Relaxed crystal structures

Li2B4O7 (C2), relaxed in PBE:
{"group": "C2", "cell": {"a": 8.04, "b": 4.102, "c": 6.064, "beta": 105.19}, "sites": [["B", "4c", 0.2263, 0.5245, 0.1336], ["B", "4c", 0.9453, 0.5, 0.2799], ["Li", "4c", 0.1454, -0.0003, 0.4062], ["O", "4c", 0.8393, 0.7231, 0.0853], ["O", "4c", 0.0932, 0.3716, 0.2148], ["O", "4c", 0.3283, 0.7368, 0.3073], ["O", "2b", 0, 0.6811, 0.5]]}

Li2SiO3 (C2/m), relaxed in PBE:
{"group": "C2/m", "cell": {"a": 4.775, "b": 8.259, "c": 4.996, "beta": 109}, "sites": [["Si", "4g", 0, 0.1675, 0], ["Li", "2b", 0, 0.5, 0], ["Li", "2c", 0, 0, 0.5], ["Li", "4h", 0, 0.6601, 0.5], ["O", "4i", 0.2037, 0, 0.2141], ["O", "8j", 0.2564, 0.316, 0.2119]]}
